Relaxed crystal structures

GeO2 (P-31m), relaxed in rev-vdW-DF2:
{"group": "P-31m", "cell": {"a": 5.415, "c": 7.854}, "sites": [["Ge", "4h", "1/3", "2/3", 0.2779], ["O", "2d", "1/3", "2/3", 0.5], ["O", "6k", 0.4, 0, 0.2003]]}

Ge4S3Cl2 (P-3m1), relaxed in rev-vdW-DF2:
{"group": "P-3m1", "cell": {"a": 3.841, "c": 15.298}, "sites": [["S", "1a", 0, 0, 0], ["Ge", "2d", "1/3", "2/3", 0.1021], ["S", "2d", "2/3", "1/3", 0.2048], ["Ge", "2c", 0, 0, 0.3073], ["Cl", "2d", "1/3", "2/3", 0.4063]]}

GeNCl (Pca21), relaxed in rev-vdW-DF2:
{"group": "Pca2_1", "cell": {"a": 5.765, "b": 8.05, "c": 5.147}, "sites": [["Ge", "4a", 0.908, 0.0916, 0.2815], ["N", "4a", 0.8767, 0.049, 0.6306], ["Cl", "4a", 1.0012, 0.3446, 0.2025]]}

GeNBr (Pca21), relaxed in rev-vdW-DF2:
{"group": "Pca2_1", "cell": {"a": 5.802, "b": 8.569, "c": 5.162}, "sites": [["Ge", "4a", 0.9072, 0.0862, 0.2815], ["N", "4a", 0.8752, 0.0435, 0.6295], ["Br", "4a", 0.0024, 0.3427, 0.1994]]}

GeNCl (Pmn21), relaxed in rev-vdW-DF2:
{"group": "Pmn2_1", "cell": {"a": 3.165, "b": 7.758, "c": 4.663}, "sites": [["Ge", "2a", 0, 0.0976, 0], ["N", "2a", 0, 0.9354, 0.7031], ["Cl", "2a", 0, 0.352, 0.8218]]}

Ge2N2ICl (Pc), relaxed in rev-vdW-DF2:
{"group": "Pc", "cell": {"a": 5.161, "b": 8.863, "c": 5.827, "beta": 90.19}, "sites": [["Ge", "2a", 0.2815, 0.0838, 0.907], ["Ge", "2a", 0.782, 0.0821, 0.594], ["N", "2a", 0.6274, 0.0351, 0.8703], ["N", "2a", 0.1313, 0.0461, 0.6215], ["I", "2a", 0.2039, 0.3523, 0.029], ["Cl", "2a", 0.7022, 0.3168, 0.5242]]}

Ge2AsNCl2 (Pc), relaxed in rev-vdW-DF2:
{"group": "Pc", "cell": {"a": 5.913, "b": 7.836, "c": 6.217, "beta": 89.33}, "sites": [["Ge", "2a", 0, 0.0866, 0.916], ["Ge", "2a", 0.5556, 0.0844, 0.6272], ["N", "2a", 0.8657, 0.0323, 0.6498], ["As", "2a", 0.3954, 0.1753, 0.9699], ["Cl", "2a", 0.8783, 0.353, 0.9554], ["Cl", "2a", 0.5074, 0.3209, 0.4409]]}
